Relaxed crystal structures

Sr6YRh(BO3)6 (R-3), relaxed in r2SCAN:
{"group": "R-3", "cell": {"a": 12.231, "c": 9.116}, "sites": [["Sr", "18f", 0.0427, 0.4708, 0.3034], ["Y", "3a", 0, 0, 0], ["Rh", "3b", 0, 0, 0.5], ["B", "18f", 0.0562, 0.1928, 0.2408], ["O", "18f", 0.0071, 0.2631, 0.1873], ["O", "18f", 0.0322, 0.8726, 0.1534], ["O", "18f", 0.0419, 0.1631, 0.3895]]}

Ba5Y8Zn4O21 (I4/m), relaxed in r2SCAN:
{"group": "I4/m", "cell": {"a": 13.761, "c": 5.707}, "sites": [["Ba", "2a", 0, 0, 0], ["Ba", "8h", 0.1391, 0.4652, 0], ["Y", "8h", 0.1674, 0.7523, 0], ["Y", "8h", 0.3573, 0.5883, 0], ["Zn", "8h", 0.0408, 0.2511, 0], ["O", "2b", 0, 0, 0.5], ["O", "8h", 0.0367, 0.6283, 0], ["O", "16i", 0.0475, 0.8219, 0.2489], ["O", "16i", 0.1474, 0.2584, 0.2468]]}

InAsO4 (Pbcn), relaxed in r2SCAN:
{"group": "Pbcn", "cell": {"a": 4.746, "b": 11.722, "c": 4.755}, "sites": [["As", "4c", 0, 0.0699, 0.25], ["In", "4c", 0, 0.3313, 0.25], ["O", "8d", 0.2138, 0.0455, 0.5647], ["O", "8d", 0.2197, 0.1773, 0.1069]]}

Ba2Y2Zn8O13 (Cm), relaxed in r2SCAN:
{"group": "Cm", "cell": {"a": 10.97, "b": 6.388, "c": 10.146, "beta": 90.23}, "sites": [["Ba", "2a", 0, 0, 0], ["Ba", "2a", 0.3312, 0, 0.4948], ["Y", "2a", 0.3061, 0, 0.1337], ["Y", "2a", 0.9953, 0, 0.6271], ["Zn", "2a", 0.5038, 0, 0.785], ["Zn", "2a", 0.6582, 0, 0.5516], ["Zn", "2a", 0.6858, 0, 0.065], ["Zn", "2a", 0.8381, 0, 0.3066], ["Zn", "4b", 0.0712, 0.2502, 0.3147], ["Zn", "4b", 0.2509, 0.2391, 0.8078], ["O", "2a", 0.1717, 0, 0.281], ["O", "2a", 0.1905, 0, 0.7101], ["O", "2a", 0.6616, 0, 0.2515], ["O", "2a", 0.674, 0, 0.7493], ["O", "2a", 0.8258, 0, 0.4964], ["O", "4b", 0.0486, 0.2704, 0.5032], ["O", "4b", 0.2091, 0.2314, -0.0024], ["O", "4b", 0.4174, 0.2591, 0.2154], ["O", "4b", 0.4294, 0.2631, 0.7912]]}
